Relaxed structures from a DFT study of Ge on B's site beside an adatom of H in free-standing monolayer h-BN

They can include metastable forms and reference structures, such as a clean host or a free molecule. Learned potentials proposed many of the starting structures, and made any amorphous part.

A slab (B80GeHN81), relaxed in HSE06:
163
Lattice="22.4557 0 0 -11.2278 19.4472 0 0 0 16" pbc="T T F"
H -10.703 19.145 6.872
B 6.239 6.483 7.346
N 3.742 7.926 7.332
N 6.238 7.923 7.324
N 8.734 7.922 7.337
B 2.494 8.645 7.335
B 4.99 8.644 7.319
B 7.486 8.643 7.325
B 9.981 8.641 7.348
N -0.002 10.085 7.339
N 2.493 10.085 7.316
N 4.989 10.084 7.31
N 7.485 10.083 7.322
N 9.98 10.082 7.348
B -1.249 10.804 7.342
B 1.246 10.805 7.322
B 3.741 10.805 7.312
B 6.236 10.803 7.319
B 8.732 10.802 7.341
N -3.744 12.244 7.346
N -1.249 12.245 7.328
N 1.245 12.245 7.317
N 3.74 12.245 7.317
N 6.235 12.243 7.332
B -2.496 12.965 7.336
B -0.002 12.965 7.324
B 2.493 12.966 7.324
B 4.988 12.965 7.336
N -2.497 14.406 7.337
N -0.002 14.406 7.332
N 2.493 14.406 7.344
B -1.248 15.126 7.34
B 1.246 15.127 7.349
B 5.004 0.006 7.443
B 7.491 0.003 7.396
B 9.984 0.001 7.388
B 12.478 0.001 7.427
N 4.991 1.444 7.445
N 7.487 1.442 7.396
N 9.983 1.441 7.394
N 12.479 1.441 7.441
B 6.24 2.165 7.412
B 8.736 2.162 7.389
B 11.232 2.161 7.414
N 6.239 3.604 7.397
N 8.735 3.602 7.38
N 11.231 3.601 7.409
B 4.992 4.325 7.408
B 7.488 4.323 7.375
B 9.984 4.321 7.385
B 12.479 4.32 7.434
N 2.496 5.77 7.404
N 4.991 5.764 7.367
N 7.487 5.763 7.354
N 9.982 5.761 7.37
N 12.478 5.76 7.414
B 1.245 6.486 7.418
B 3.743 6.487 7.364
B 8.735 6.482 7.352
B 11.231 6.481 7.381
B 13.726 6.479 7.429
N -3.743 7.922 7.437
N -1.249 7.925 7.413
N 1.246 7.926 7.367
N 11.229 7.921 7.365
N 13.725 7.92 7.4
N 16.219 7.919 7.429
B -4.99 8.64 7.414
B -2.497 8.643 7.404
B -0.002 8.644 7.372
B 12.477 8.64 7.376
B 14.972 8.639 7.402
N -4.99 10.081 7.378
N -2.497 10.084 7.364
N 12.476 10.081 7.369
N 14.971 10.081 7.38
B -6.237 10.8 7.374
B -3.744 10.803 7.362
B 11.228 10.801 7.366
B 13.723 10.8 7.376
N -6.238 12.241 7.367
N 8.731 12.242 7.362
N 11.226 12.242 7.387
N 13.722 12.242 7.383
B -4.991 12.963 7.357
B 7.482 12.962 7.362
B 9.978 12.962 7.401
B 12.473 12.96 7.401
B 14.971 12.958 7.384
N -7.484 14.399 7.403
N -4.991 14.405 7.361
N 4.986 14.405 7.37
N 7.479 14.4 7.403
N 12.472 14.403 7.437
B -6.238 15.123 7.385
B -3.743 15.125 7.353
B 3.74 15.126 7.377
B 6.233 15.125 7.42
B 13.724 15.111 7.436
N -8.73 16.553 7.444
N -6.238 16.566 7.394
N -3.743 16.567 7.366
N -1.248 16.567 7.355
N 1.246 16.567 7.374
N 3.74 16.566 7.421
B 12.475 17.244 7.448
B -7.482 17.284 7.42
B -4.988 17.287 7.39
B -2.494 17.287 7.367
B 0 17.287 7.373
B 2.494 17.287 7.414
N -9.933 18.7 7.353
N -7.473 18.73 7.447
N -4.984 18.728 7.412
N -2.492 18.728 7.38
N 0.002 18.728 7.392
N 2.496 18.727 7.448
B 2.531 0.021 7.45
B 14.971 0 7.513
N 14.975 1.44 7.54
B 3.743 2.169 7.501
B 13.728 2.16 7.488
N 3.745 3.607 7.467
N 13.726 3.6 7.482
B 2.496 4.333 7.472
B 14.975 4.319 7.517
N -2.496 5.764 7.541
N -0.002 5.769 7.494
N 14.973 5.759 7.477
N 17.468 5.758 7.533
B -3.742 6.481 7.504
B -1.25 6.485 7.483
B 16.221 6.478 7.479
N 9.976 14.401 7.461
B 8.723 15.118 7.469
B 11.221 15.121 7.495
N 6.23 16.563 7.497
B 4.986 17.287 7.489
N 4.988 18.726 7.547
N 2.491 1.448 7.588
B 16.225 2.158 7.615
N 1.253 3.625 7.58
N 16.221 3.599 7.592
B -0.003 4.332 7.604
B 17.471 4.316 7.612
N 8.715 16.549 7.579
N 11.219 16.565 7.585
B 7.474 17.283 7.605
N 17.47 1.439 7.71
N -1.249 3.613 7.715
N 18.717 3.598 7.708
B -2.495 4.325 7.654
N 7.474 18.721 7.717
B 6.235 19.445 7.658
B 1.244 2.2 7.781
B 18.725 2.154 7.809
B 9.945 17.27 7.779
N 19.967 1.436 7.995
B -1.232 2.185 7.967
B 8.719 19.422 7.967
N 0.035 1.554 8.16
N 9.9 18.639 8.159
Ge -11.088 19.366 9.128

A slab (B80GeHN81, charge +1, net moment 1 μB), relaxed in HSE06:
163
Lattice="22.4557 0 0 -11.2278 19.4472 0 0 0 16" pbc="T T F"
H -9.308 18.341 6.803
Ge 22.329 0.071 7.217
N -9.741 18.59 7.696
N -0.001 1.61 8.124
N 9.831 18.642 8.126
B 2.608 0.024 8.309
B 12.511 17.177 8.305
N 2.505 1.441 8.415
B -1.276 2.225 8.442
B 1.263 2.229 8.397
N 11.232 16.558 8.412
B 9.927 17.239 8.4
B 8.663 19.439 8.448
N 19.951 1.445 8.472
N -8.717 16.54 8.605
N -7.455 18.726 8.612
B 3.756 2.169 8.701
B 18.704 2.166 8.72
N -1.258 3.625 8.725
N 1.259 3.621 8.704
B 11.227 15.109 8.692
N 8.721 16.546 8.713
B -7.46 17.271 8.69
N 7.46 18.724 8.74
B 5.02 0.007 8.808
N 4.992 1.441 8.817
N 17.465 1.442 8.846
N 3.744 3.597 8.835
N 18.71 3.601 8.832
B -0.002 4.339 8.786
B 2.505 4.337 8.848
N 9.985 14.406 8.829
N 12.475 14.403 8.799
B 13.732 15.095 8.792
B 7.469 17.28 8.804
B 17.447 0.003 8.873
B 17.461 4.323 8.949
B 19.948 4.337 8.85
N 0 5.764 8.941
B 12.475 12.955 8.933
N -7.483 14.399 8.926
B 8.725 15.109 8.854
N -6.237 16.566 8.876
N -4.985 18.728 8.949
B 7.494 0.003 9.035
N 7.484 1.441 9.036
N 14.972 1.442 9.048
B 6.245 2.166 8.958
B 16.215 2.164 8.964
N 6.238 3.6 9.001
N 16.217 3.602 8.986
B 4.995 4.322 8.967
N -2.499 5.767 8.969
N 2.499 5.763 8.983
N 4.99 5.757 9.047
N 17.465 5.761 9.016
B -1.25 6.487 8.999
B 1.249 6.486 9.008
B 18.708 6.486 9.024
N 8.737 12.246 9.043
N 11.229 12.244 8.98
N 13.722 12.244 9.001
B 9.982 12.96 8.956
B 14.973 12.954 9.001
N -4.993 14.406 9.046
N 7.487 14.402 8.995
B -6.233 15.117 8.951
B 6.236 15.123 9.031
N 6.238 16.565 8.97
B -4.981 17.286 8.965
B 4.986 17.287 9.037
N 4.986 18.728 9.006
B 9.983 0.002 9.135
B 12.475 0.002 9.145
B 14.966 0.002 9.065
N 9.98 1.441 9.13
N 12.476 1.442 9.133
B 8.736 2.163 9.095
B 11.229 2.162 9.136
B 13.723 2.162 9.095
N 8.732 3.601 9.105
N 11.228 3.602 9.134
N 13.723 3.602 9.094
B 7.489 4.323 9.076
B 9.982 4.322 9.129
B 12.476 4.322 9.121
B 14.969 4.322 9.056
N 7.485 5.76 9.108
N 9.98 5.762 9.135
N 12.475 5.762 9.123
N 14.97 5.761 9.078
B 3.747 6.485 9.054
B 6.24 6.481 9.102
B 8.734 6.482 9.131
B 11.229 6.482 9.132
B 13.722 6.481 9.106
B 16.216 6.482 9.064
N -3.744 7.923 9.079
N -1.248 7.922 9.079
N 1.248 7.921 9.093
N 3.744 7.921 9.119
N 6.239 7.921 9.137
N 8.734 7.922 9.138
N 11.228 7.922 9.125
N 13.723 7.922 9.108
N 16.217 7.922 9.09
B -4.992 8.643 9.095
B -2.496 8.644 9.1
B 0 8.644 9.112
B 2.496 8.643 9.131
B 4.992 8.643 9.144
B 7.487 8.642 9.141
B 9.981 8.641 9.124
B 12.475 8.641 9.107
B 14.97 8.641 9.098
N -4.991 10.083 9.108
N -2.496 10.083 9.135
N 7.488 10.084 9.135
N 9.982 10.084 9.096
N 12.475 10.083 9.077
N 14.969 10.083 9.086
B -3.743 10.803 9.125
B 6.239 10.802 9.146
B 8.735 10.802 9.096
B 11.228 10.799 9.055
B 13.722 10.799 9.058
B 16.218 10.8 9.089
N -6.238 12.243 9.063
N -3.744 12.245 9.125
N 6.241 12.244 9.127
B -4.99 12.961 9.081
B -2.495 12.964 9.15
B 4.992 12.964 9.147
B 7.485 12.96 9.059
N -2.498 14.407 9.142
N 4.993 14.406 9.12
B -3.741 15.124 9.085
B 3.743 15.126 9.147
N -3.745 16.568 9.063
N 3.745 16.568 9.123
B -2.492 17.288 9.113
B 2.495 17.288 9.149
N -2.495 18.728 9.104
N 2.495 18.728 9.13
N 0 10.082 9.158
N 2.496 10.082 9.172
N 4.992 10.083 9.165
B -1.248 10.803 9.159
B 1.248 10.804 9.179
B 3.744 10.803 9.177
N -1.248 12.245 9.175
N 1.248 12.244 9.197
N 3.745 12.245 9.182
B 0 12.965 9.192
B 2.496 12.965 9.193
N -0.001 14.406 9.194
N 2.497 14.406 9.188
B -1.247 15.126 9.169
B 1.248 15.126 9.191
N -1.249 16.568 9.161
N 1.248 16.568 9.181
B 0.001 17.288 9.171
N 0 18.728 9.16

A slab (B80GeHN81, charge -1, net moment 1 μB), relaxed in HSE06:
163
Lattice="22.4557 0 0 -11.2278 19.4472 0 0 0 16" pbc="T T F"
N 0 10.083 6.338
N 2.496 10.083 6.345
B -1.248 10.803 6.332
B 1.248 10.803 6.331
N -3.743 12.244 6.349
N -1.248 12.244 6.315
N 1.248 12.244 6.315
N 3.743 12.244 6.346
B -2.495 12.965 6.331
B 0 12.965 6.312
B 2.496 12.965 6.331
N -2.495 14.406 6.338
N 0 14.406 6.314
N 2.496 14.406 6.339
B -1.248 15.126 6.331
B 1.248 15.126 6.331
N -1.248 16.567 6.349
N 1.248 16.567 6.35
B 9.981 0.001 6.403
B 12.475 0.001 6.406
N 9.98 1.441 6.423
N 12.476 1.441 6.427
B 11.228 2.161 6.427
N 11.228 3.602 6.436
B 9.98 4.321 6.44
B 12.476 4.321 6.446
N 7.485 5.761 6.449
N 9.98 5.762 6.434
N 12.476 5.762 6.441
B 6.237 6.481 6.443
B 8.732 6.482 6.432
B 11.228 6.482 6.433
B 13.723 6.482 6.443
N -3.744 7.923 6.413
N -1.248 7.923 6.404
N 1.248 7.923 6.4
N 3.744 7.923 6.401
N 6.238 7.922 6.408
N 8.733 7.923 6.42
N 11.228 7.923 6.431
N 13.723 7.923 6.431
N 16.218 7.922 6.423
B -4.991 8.643 6.403
B -2.496 8.643 6.387
B 0 8.642 6.379
B 2.496 8.643 6.379
B 4.991 8.643 6.39
B 7.485 8.643 6.409
B 9.98 8.644 6.43
B 12.475 8.644 6.435
B 14.97 8.643 6.422
N -4.991 10.083 6.38
N -2.495 10.083 6.35
N 4.991 10.083 6.369
N 7.486 10.084 6.407
N 9.981 10.084 6.446
N 12.475 10.084 6.45
N 14.97 10.084 6.417
B -6.238 10.803 6.399
B -3.743 10.804 6.357
B 3.743 10.804 6.351
B 6.238 10.803 6.39
B 8.734 10.805 6.442
B 13.722 10.805 6.448
N -6.238 12.243 6.407
N 6.238 12.243 6.402
B -4.991 12.965 6.383
B 4.991 12.965 6.381
N -4.99 14.405 6.402
N 4.991 14.405 6.402
B -3.743 15.126 6.379
B 3.743 15.126 6.38
N -3.742 16.566 6.404
N 3.743 16.566 6.407
B -2.495 17.287 6.385
B 0 17.287 6.358
B 2.495 17.287 6.388
N -2.494 18.728 6.411
N 0 18.728 6.382
N 2.494 18.728 6.415
B 7.488 0.001 6.47
B 14.968 0.001 6.477
N 7.483 1.441 6.491
N 14.972 1.441 6.5
B 8.731 2.161 6.454
B 13.725 2.161 6.462
N 6.238 3.601 6.539
N 8.732 3.601 6.456
N 13.724 3.601 6.466
B 7.484 4.321 6.478
B 14.971 4.321 6.492
N -2.498 5.766 6.52
N 0 5.766 6.535
N 2.498 5.766 6.512
N 4.99 5.76 6.482
N 14.971 5.762 6.464
N 17.466 5.76 6.497
B -3.744 6.484 6.474
B -1.248 6.484 6.483
B 1.249 6.484 6.479
B 3.744 6.484 6.462
B 16.219 6.481 6.459
B 11.228 10.805 6.474
N 8.735 12.246 6.482
N 11.228 12.245 6.536
N 13.721 12.246 6.486
B -7.485 12.962 6.466
B 7.485 12.962 6.463
N -7.483 14.401 6.515
N 7.483 14.401 6.514
B -6.237 15.124 6.481
B 6.237 15.124 6.482
N -6.234 16.564 6.537
N 6.234 16.564 6.539
B -4.988 17.286 6.482
B 4.988 17.286 6.486
N -4.985 18.727 6.517
N 4.985 18.727 6.523
B 5.003 0 6.65
B 6.235 2.161 6.566
B 16.22 2.161 6.576
N 16.218 3.601 6.552
B 2.502 4.332 6.646
B 4.989 4.319 6.562
B 17.467 4.319 6.575
B 9.982 12.967 6.562
B 12.474 12.967 6.563
B -8.726 15.114 6.649
B 8.727 15.114 6.649
B 17.453 0 6.655
N 4.99 1.442 6.68
N 17.466 1.442 6.686
N 3.744 3.601 6.677
N 18.712 3.601 6.685
B -2.502 4.332 6.652
B 0 4.334 6.697
N 9.982 14.404 6.679
N 12.474 14.404 6.679
B -7.474 17.28 6.699
B 7.475 17.28 6.7
B 3.742 2.16 6.805
B 18.715 2.16 6.81
N -1.258 3.626 6.774
N 1.258 3.626 6.773
B 11.228 15.127 6.807
N -8.716 16.544 6.775
N 8.717 16.544 6.775
N -7.458 18.723 6.775
N 7.459 18.723 6.776
N 2.505 1.446 7.065
N 19.952 1.446 7.066
B -1.262 2.221 7.092
B 1.264 2.221 7.092
N 11.228 16.554 7.067
B -9.935 17.242 7.094
B 9.936 17.242 7.094
B -8.672 19.43 7.093
B 8.673 19.43 7.094
N 0.001 1.638 7.422
N -9.809 18.628 7.425
N 9.81 18.628 7.425
Ge 0.001 0 8.162
H 0 0.002 9.688

A slab (B80GeHN81, charge +2), relaxed in rev-vdW-DF2:
163
Lattice="22.5838 0 0 -11.2919 19.5581 0 0 0 16" pbc="T T F"
H -9.372 18.451 6.787
Ge 22.434 0.087 7.204
N -9.794 18.694 7.7
N -0.006 1.607 8.209
N 9.898 18.76 8.207
B 2.619 0.023 8.32
B 12.582 17.278 8.318
N 2.519 1.451 8.43
B 1.27 2.239 8.433
N 11.295 16.652 8.427
B 9.988 17.339 8.43
B -1.279 2.235 8.534
B 8.717 19.549 8.533
N 20.068 1.453 8.587
N -8.77 16.636 8.63
N -7.5 18.835 8.631
B 3.778 2.18 8.714
N 1.267 3.643 8.735
B 11.293 15.197 8.71
N 8.77 16.64 8.731
B -7.505 17.372 8.711
B 5.047 0.008 8.823
N 5.021 1.451 8.83
B 18.814 2.177 8.837
N -1.264 3.645 8.808
B -0.002 4.364 8.843
N 10.042 14.487 8.846
N 12.546 14.484 8.826
B 13.809 15.183 8.821
B 7.511 17.378 8.839
N 7.503 18.83 8.805
B 17.548 0 8.948
N 17.567 1.448 8.948
N 3.766 3.618 8.851
N 18.821 3.621 8.949
B -2.518 4.36 8.95
B 2.522 4.362 8.875
B 8.775 15.193 8.87
N -6.275 16.662 8.898
B 7.535 0.004 9.048
B 6.28 2.178 8.971
N 6.274 3.621 9.014
B 5.025 4.346 8.98
N 0.002 5.796 8.999
N 2.514 5.796 9.012
B 1.258 6.522 9.049
N 11.293 12.313 9.009
N 13.799 12.315 9.046
B 10.041 13.034 8.975
B 12.546 13.03 8.967
B 15.056 13.031 9.044
N -7.528 14.483 8.96
N 7.529 14.483 9.007
B -6.271 15.205 8.981
B 6.273 15.207 9.045
N 6.273 16.658 8.995
B -5.012 17.386 8.982
N -5.014 18.836 8.963
B 15.051 0.001 9.127
N 15.058 1.449 9.128
N 7.527 1.45 9.05
B 8.785 2.174 9.118
B 16.309 2.173 9.063
N 8.783 3.622 9.131
N 16.313 3.621 9.095
B 7.531 4.347 9.095
B 17.565 4.348 9.063
N -2.511 5.8 9.063
N 5.02 5.791 9.06
N 7.529 5.793 9.127
N 17.566 5.793 9.128
B -3.768 6.523 9.127
B -1.257 6.525 9.074
B 3.768 6.522 9.072
B 6.277 6.519 9.115
N -1.254 7.968 9.148
N 1.256 7.966 9.13
N 3.766 7.966 9.134
N 6.275 7.966 9.147
N 7.53 10.141 9.145
N 10.039 10.141 9.123
N 12.547 10.141 9.127
B 8.785 10.863 9.112
B 11.293 10.863 9.091
B 13.801 10.863 9.114
N -6.275 12.314 9.114
N 6.276 12.313 9.131
N 8.786 12.315 9.056
B -5.02 13.038 9.125
B 7.528 13.034 9.068
N -5.023 14.49 9.078
N 5.021 14.487 9.127
B -3.765 15.213 9.109
N -3.768 16.663 9.079
N 3.765 16.66 9.146
B -2.509 17.386 9.127
B 5.013 17.384 9.072
N -2.51 18.835 9.117
N 5.013 18.833 9.061
B 10.039 0.002 9.159
B 12.545 0 9.187
N 10.036 1.45 9.16
N 12.547 1.449 9.187
B 11.292 2.174 9.183
B 13.803 2.173 9.17
N 11.293 3.622 9.188
N 13.803 3.621 9.178
B 10.04 4.347 9.17
B 12.547 4.345 9.192
B 15.055 4.347 9.156
N 10.038 5.795 9.177
N 12.548 5.794 9.195
N 15.057 5.794 9.178
B 8.785 6.517 9.159
B 11.292 6.519 9.187
B 13.803 6.52 9.191
B 16.311 6.518 9.169
N -3.764 7.969 9.173
N 8.784 7.967 9.162
N 11.293 7.967 9.175
N 13.802 7.968 9.185
N 16.311 7.967 9.186
B -5.019 8.694 9.185
B -2.51 8.693 9.177
B -0.001 8.693 9.161
B 2.512 8.693 9.154
B 5.022 8.691 9.153
B 7.529 8.692 9.155
B 10.04 8.691 9.158
B 12.547 8.69 9.167
B 15.055 8.692 9.18
N -5.02 10.142 9.185
N -2.51 10.142 9.199
N 0 10.14 9.198
N 2.511 10.14 9.188
N 5.021 10.14 9.169
N 15.055 10.141 9.156
B -6.274 10.863 9.156
B -3.766 10.867 9.189
B -1.255 10.867 9.205
B 1.255 10.864 9.202
B 3.765 10.865 9.184
B 6.276 10.864 9.151
N -3.767 12.316 9.173
N -1.256 12.315 9.208
N 1.255 12.314 9.213
N 3.766 12.314 9.187
B -2.511 13.039 9.185
B -0.002 13.04 9.212
B 2.511 13.039 9.201
B 5.02 13.036 9.151
N -2.513 14.49 9.166
N -0.002 14.488 9.208
N 2.511 14.488 9.196
B -1.256 15.213 9.185
B 1.253 15.212 9.204
B 3.763 15.212 9.159
N -1.257 16.662 9.174
N 1.254 16.661 9.199
B -0.002 17.386 9.19
B 2.509 17.385 9.177
N -0.001 18.834 9.187
N 2.508 18.834 9.173

A slab (B80GeHN81, charge +1, net moment 1 μB), relaxed in rev-vdW-DF2:
163
Lattice="22.5838 0 0 -11.2919 19.5581 0 0 0 16" pbc="T T F"
H -10.68 19.204 6.865
N 2.512 5.806 7.541
N 5.021 5.799 7.523
N 7.531 5.797 7.534
B 3.768 6.528 7.514
B 6.278 6.523 7.515
B 8.786 6.519 7.54
N 1.254 7.972 7.522
N 3.765 7.972 7.491
N 6.274 7.969 7.496
N 8.784 7.967 7.526
B -0.003 8.697 7.537
B 2.51 8.697 7.496
B 5.02 8.694 7.486
B 7.529 8.692 7.504
B 10.039 8.689 7.54
N -0.002 10.143 7.52
N 2.508 10.143 7.486
N 5.018 10.142 7.479
N 7.527 10.14 7.498
N 10.037 10.138 7.536
B -1.257 10.868 7.538
B 1.253 10.867 7.502
B 3.762 10.867 7.481
B 6.273 10.863 7.487
B 8.782 10.86 7.518
N -1.257 12.316 7.537
N 1.252 12.316 7.506
N 3.761 12.315 7.488
N 6.27 12.311 7.494
N 8.78 12.31 7.527
B -0.003 13.041 7.525
B 2.507 13.04 7.503
B 5.015 13.036 7.499
B 7.523 13.031 7.518
N -0.003 14.489 7.538
N 2.506 14.488 7.523
N 5.014 14.486 7.526
N 7.52 14.479 7.546
B 1.251 15.213 7.54
B 3.758 15.212 7.541
N -9.993 18.808 7.516
B 2.565 0.026 7.604
B 5.041 0.009 7.621
B 7.537 0.005 7.597
B 10.041 0.002 7.589
B 12.546 0.001 7.606
N 12.549 1.45 7.619
N 5.023 1.455 7.611
N 7.532 1.452 7.588
N 10.04 1.451 7.591
B 3.776 2.187 7.644
B 6.282 2.18 7.587
B 8.788 2.176 7.583
B 11.295 2.175 7.602
N 3.768 3.63 7.604
N 6.277 3.626 7.566
N 8.786 3.624 7.57
N 11.295 3.622 7.598
N 13.804 3.621 7.649
B 7.534 4.35 7.555
B 10.041 4.347 7.576
B 12.549 4.346 7.616
B 2.519 4.366 7.601
B 5.027 4.353 7.561
N -0.001 5.804 7.631
N 10.04 5.795 7.563
N 12.549 5.794 7.604
N 15.058 5.793 7.649
B -1.259 6.528 7.628
B 1.255 6.528 7.56
B 11.294 6.518 7.576
B 13.803 6.518 7.616
B 16.311 6.517 7.649
N -3.765 7.969 7.61
N -1.257 7.972 7.575
N 11.293 7.966 7.564
N 13.802 7.965 7.598
N 16.311 7.966 7.617
B -5.02 8.692 7.604
B -2.512 8.695 7.58
B 12.548 8.688 7.577
B 15.055 8.689 7.602
N -5.019 10.14 7.586
N -2.511 10.143 7.559
N 12.546 10.137 7.572
N 15.056 10.138 7.591
B -3.766 10.866 7.571
B 11.292 10.859 7.557
B 13.801 10.859 7.584
B 16.31 10.861 7.589
N -6.273 12.31 7.59
N -3.766 12.315 7.569
N 11.29 12.309 7.569
N 13.8 12.309 7.59
B -5.019 13.036 7.583
B -2.511 13.039 7.556
B 10.035 13.028 7.565
B 12.545 13.027 7.589
B 15.057 13.028 7.598
N -7.526 14.479 7.611
N -5.02 14.487 7.588
N -2.511 14.489 7.563
N 10.032 14.48 7.608
N 12.543 14.481 7.613
B -6.272 15.206 7.6
B -3.764 15.212 7.58
B -1.256 15.213 7.556
B 6.266 15.207 7.565
B 8.77 15.194 7.606
B 11.286 15.195 7.647
B 13.805 15.188 7.622
N -8.778 16.644 7.617
N -6.274 16.661 7.6
N -3.765 16.662 7.588
N -1.256 16.662 7.57
N 1.252 16.661 7.562
N 3.759 16.661 7.579
N 6.264 16.657 7.635
B 12.552 17.323 7.605
B -7.519 17.38 7.602
B -5.013 17.386 7.6
B -2.508 17.387 7.584
B -0.002 17.387 7.573
B 2.506 17.386 7.584
B 5.009 17.384 7.632
N -7.512 18.838 7.616
N -5.011 18.836 7.61
N -2.506 18.836 7.59
N 0.001 18.835 7.588
N 2.508 18.834 7.613
B 15.051 0.001 7.66
N 15.058 1.449 7.685
N 2.51 1.459 7.72
B 13.803 2.174 7.65
B 16.311 2.172 7.746
N 16.313 3.62 7.73
N 1.263 3.65 7.706
B 15.056 4.346 7.675
B 17.566 4.347 7.745
B -0.003 4.365 7.732
N -2.512 5.8 7.68
N 17.566 5.793 7.683
B -3.768 6.523 7.657
N 8.762 16.639 7.711
N 11.284 16.655 7.723
B 7.51 17.378 7.736
N 5.013 18.833 7.684
B 17.553 -0.002 7.781
N 17.568 1.447 7.825
N -1.259 3.641 7.838
N 18.823 3.62 7.824
B -2.514 4.358 7.778
N 7.509 18.827 7.841
B 1.267 2.226 7.889
B 18.822 2.172 7.913
B 9.998 17.348 7.892
N 20.08 1.445 8.089
B -1.252 2.214 8.071
B 8.748 19.536 8.073
N 0.031 1.573 8.233
N 9.945 18.745 8.235
Ge -11.163 19.485 9.135

A slab (B80GeHN81), relaxed in rev-vdW-DF2:
163
Lattice="22.5838 0 0 -11.2919 19.5581 0 0 0 16" pbc="T T F"
N -2.51 10.141 6.339
N 0 10.141 6.331
N 2.51 10.141 6.34
B -3.765 10.865 6.346
B -1.255 10.865 6.327
B 1.255 10.865 6.328
B 3.765 10.865 6.348
N -3.764 12.314 6.342
N -1.255 12.314 6.319
N 1.255 12.314 6.32
N 3.764 12.314 6.345
B -2.51 13.039 6.33
B 0 13.039 6.318
B 2.51 13.039 6.333
N -2.51 14.488 6.337
N 0 14.488 6.323
N 2.51 14.488 6.34
B -1.255 15.212 6.333
B 1.255 15.212 6.335
N -1.255 16.661 6.346
N 1.255 16.661 6.348
B 10.038 0.001 6.389
B 12.546 0.001 6.39
N 10.037 1.449 6.405
N 12.547 1.449 6.406
B 8.781 2.174 6.435
B 11.292 2.174 6.406
B 13.802 2.174 6.437
N 8.782 3.622 6.436
N 11.292 3.622 6.411
N 13.802 3.622 6.438
B 10.037 4.346 6.418
B 12.547 4.346 6.418
N 7.528 5.795 6.434
N 10.037 5.795 6.412
N 12.547 5.795 6.413
N 15.056 5.795 6.435
B -3.766 6.521 6.447
B 3.766 6.521 6.447
B 6.273 6.518 6.431
B 8.783 6.519 6.416
B 11.292 6.519 6.41
B 13.801 6.519 6.416
B 16.311 6.518 6.431
N -3.765 7.969 6.39
N -1.255 7.968 6.384
N 1.255 7.968 6.384
N 3.765 7.969 6.39
N 6.274 7.967 6.4
N 8.783 7.968 6.408
N 11.292 7.968 6.412
N 13.801 7.968 6.408
N 16.31 7.967 6.399
B -5.02 8.692 6.382
B -2.51 8.692 6.367
B 0 8.692 6.363
B 2.51 8.692 6.368
B 5.02 8.692 6.383
B 7.528 8.692 6.402
B 10.037 8.693 6.417
B 12.546 8.693 6.416
B 15.055 8.692 6.401
N -5.019 10.141 6.364
N 5.019 10.141 6.367
N 7.529 10.141 6.404
N 10.038 10.142 6.438
N 12.546 10.141 6.437
N 15.055 10.141 6.402
B -6.274 10.865 6.385
B 6.274 10.865 6.388
B 8.784 10.866 6.437
B 13.8 10.866 6.435
N -6.273 12.313 6.395
N 6.273 12.313 6.399
B -5.019 13.038 6.373
B 5.019 13.038 6.377
N -5.019 14.487 6.39
N 5.019 14.487 6.395
B -3.764 15.212 6.37
B 3.764 15.212 6.374
N -3.764 16.661 6.391
N 3.764 16.661 6.395
B -2.509 17.386 6.375
B 0 17.386 6.353
B 2.509 17.386 6.378
N -2.508 18.835 6.397
N 0 18.834 6.371
N 2.508 18.834 6.4
B 7.531 0.001 6.451
B 15.053 0.001 6.455
N 7.526 1.45 6.471
N 15.057 1.45 6.474
B 6.271 2.174 6.546
B 16.312 2.174 6.549
N 6.273 3.622 6.521
N 16.31 3.622 6.523
B 5.018 4.344 6.544
B 7.527 4.346 6.461
B 15.056 4.346 6.462
B 17.566 4.344 6.546
N -2.512 5.799 6.493
N 0 5.799 6.511
N 2.512 5.799 6.492
N 5.019 5.793 6.468
N 17.565 5.793 6.468
B -1.256 6.521 6.458
B 1.256 6.521 6.458
B 11.292 10.866 6.464
N 8.784 12.315 6.476
N 11.292 12.314 6.526
N 13.8 12.315 6.474
B -7.527 13.036 6.452
B 7.527 13.036 6.456
B 12.545 13.04 6.55
N -7.526 14.483 6.497
N 7.526 14.482 6.501
B -6.272 15.21 6.463
B 6.272 15.21 6.468
N -6.27 16.659 6.514
N 6.27 16.659 6.519
B -5.017 17.385 6.463
B 5.017 17.385 6.467
N -5.013 18.834 6.495
N 5.013 18.834 6.5
B 5.032 0.001 6.624
B 17.552 0.001 6.628
B -2.516 4.358 6.625
B 2.516 4.358 6.623
B 10.039 13.04 6.551
B -8.777 15.2 6.627
B 8.777 15.2 6.63
N 5.019 1.45 6.656
N 17.565 1.45 6.66
N -1.265 3.647 6.747
N 1.265 3.647 6.746
N 3.765 3.622 6.656
N 18.818 3.622 6.658
B 0 4.359 6.671
N 10.038 14.486 6.662
N 12.546 14.486 6.661
N -8.766 16.639 6.746
N 8.766 16.639 6.749
B -7.517 17.379 6.671
B 7.517 17.379 6.675
N -7.501 18.831 6.745
N 7.501 18.831 6.749
B 3.764 2.173 6.782
B 18.82 2.173 6.785
B 11.292 15.212 6.786
N 2.52 1.455 7.04
N 20.064 1.455 7.042
N 11.292 16.649 7.041
B -1.271 2.234 7.067
B 1.271 2.234 7.066
B -9.993 17.341 7.066
B 9.993 17.341 7.067
B -8.722 19.543 7.065
B 8.722 19.543 7.067
N 0 1.649 7.394
N -9.864 18.735 7.391
N 9.865 18.735 7.393
Ge 0.001 0 8.144
H 0.002 -0.002 9.682
